Relaxed surfaces of LaZnOP (P4/nmm)

Miller indices refer to the conventional cell with roughly a = 4.0 Å, c = 8.9 Å. A slab's termination, or an adsorbate's site, needn't be the most stable one. Unless it was free, the lattice is the bulk crystal's, which may come from another functional.

A (102) slab (8 La, 8 O, 8 P and 8 Zn atoms), relaxed in r2SCAN:
32
Lattice="4.0292 0 0 0 12.0343 0 0 0 26.1138" pbc="T T F"
O 3.022 8.667 7.842
Zn 3.022 2.604 8.126
P 3.022 0.198 8.371
P 1.007 3.733 8.629
La 3.022 6.422 8.566
La 1.007 9.58 8.594
Zn 1.007 1.212 9.305
O 1.007 7.335 9.304
O 3.022 5.993 10.816
Zn 3.022 11.992 10.805
P 3.022 9.568 11.334
La 3.022 3.688 11.482
La 1.007 6.915 11.698
P 1.007 1.031 11.822
O 1.007 4.624 12.305
Zn 1.007 10.652 12.312
O 3.022 3.257 13.809
Zn 3.022 9.262 13.802
P 3.022 6.85 14.292
La 3.022 0.965 14.416
La 1.007 4.193 14.632
P 1.007 10.346 14.78
O 1.007 1.887 15.298
Zn 1.007 7.923 15.309
O 3.022 0.545 16.809
Zn 3.022 6.668 16.809
La 1.007 1.458 17.547
P 3.022 4.147 17.485
La 3.022 10.335 17.52
P 1.007 7.682 17.743
Zn 1.007 5.276 17.987
O 1.007 11.247 18.272

A (101) slab (6 La, 6 O, 6 P and 6 Zn atoms), relaxed in r2SCAN:
24
Lattice="4.0292 0 0 0 9.8041 0 0 0 26.0077" pbc="T T F"
P 3.022 1.488 7.906
O 3.022 7.695 8.421
Zn 1.007 2.445 8.519
La 1.007 8.788 8.833
La 3.022 5.797 9.788
O 1.007 6.889 10.226
Zn 3.022 1.953 10.281
P 1.007 3.377 10.825
P 3.022 9.637 11.538
Zn 1.007 1.2 12.07
O 3.022 6.097 12.085
La 1.007 7.241 12.63
La 3.022 4.088 13.378
Zn 3.022 0.324 13.938
O 1.007 5.232 13.922
P 1.007 1.692 14.47
P 3.022 7.952 15.183
Zn 1.007 9.376 15.727
O 3.022 4.44 15.782
La 1.007 5.532 16.219
La 3.022 2.541 17.175
Zn 3.022 8.884 17.489
O 1.007 3.634 17.587
P 1.007 0.037 18.101

A (103) slab (10 La, 10 O, 10 P and 10 Zn atoms), relaxed in r2SCAN with the first 12 atoms held:
40
Lattice="4.0292 0 0 0 15.0332 0 0 0 27.6177" pbc="T T F"
Zn 1.007 0.227 12.611
P 1.007 2.704 12.572
O 3.022 7.744 12.611
La 3.022 5.384 12.809
La 1.007 8.483 13.611
O 1.007 6.124 13.809
P 3.022 11.164 13.848
Zn 3.022 13.641 13.809
O 3.022 4.504 15.007
Zn 1.007 12.021 15.007
P 1.007 14.497 14.968
La 3.022 2.145 15.204
O 3.022 14.484 7.941
La 3.022 12.261 8.144
La 1.007 0.201 8.939
O 1.007 12.784 9.026
P 3.022 2.676 9.06
Zn 3.022 5.053 9.268
P 1.007 6.051 9.973
O 3.022 10.98 10.062
Zn 1.007 3.485 10.224
La 3.022 8.567 10.483
O 1.007 9.377 11.321
La 1.007 11.733 11.297
Zn 3.022 1.886 11.418
P 3.022 14.415 11.39
La 1.007 5.274 16.041
P 3.022 7.956 16.148
O 1.007 2.849 16.185
Zn 3.022 10.404 16.352
P 1.007 11.327 17.315
O 3.022 1.184 17.396
Zn 1.007 8.833 17.493
La 3.022 13.899 17.764
La 1.007 1.981 18.334
Zn 3.022 7.201 18.565
O 1.007 14.663 18.635
P 3.022 4.487 18.715
Zn 1.007 5.567 19.411
P 1.007 7.901 19.697

A (114) slab (12 La, 12 O, 12 P and 12 Zn atoms), relaxed in r2SCAN:
48
Lattice="5.6982 0 0 0 14.4832 0 0 0 24.9411" pbc="T T F"
P 0 12.971 7.881
La 0 6.047 7.981
O 1.34 7.9 8.107
O 4.358 7.9 8.107
Zn 1.279 0.513 8.322
Zn 4.42 0.513 8.322
P 0 2.472 8.257
La 0 9.652 8.423
La 2.849 3.535 9.725
O 1.437 5.506 9.676
O 4.261 5.506 9.676
P 2.849 10.729 9.664
La 2.849 7.474 9.835
Zn 1.421 12.719 9.843
Zn 4.277 12.719 9.843
P 2.849 0.271 10.127
P 0 8.526 11.289
La 0 1.377 11.501
O 1.426 3.288 11.567
O 4.272 3.288 11.567
La 0 5.167 11.589
Zn 1.427 10.542 11.653
Zn 4.271 10.542 11.653
P 0 12.518 11.951
P 2.849 6.271 12.991
Zn 1.422 8.247 13.288
Zn 4.276 8.247 13.288
O 1.423 1.018 13.374
O 4.275 1.018 13.374
La 2.849 2.929 13.44
La 2.849 13.623 13.352
P 2.849 10.263 13.652
P 0 4.035 14.814
Zn 1.428 6.07 15.098
Zn 4.27 6.07 15.098
La 0 11.315 15.106
La 0 0.771 15.216
P 0 8.06 15.278
O 1.412 13.283 15.265
O 4.286 13.283 15.265
La 2.849 9.137 16.518
Zn 1.57 3.793 16.619
Zn 4.128 3.793 16.619
P 2.849 1.834 16.684
O 1.509 10.889 16.834
O 4.189 10.889 16.834
La 2.849 12.742 16.96
P 2.849 5.819 17.06
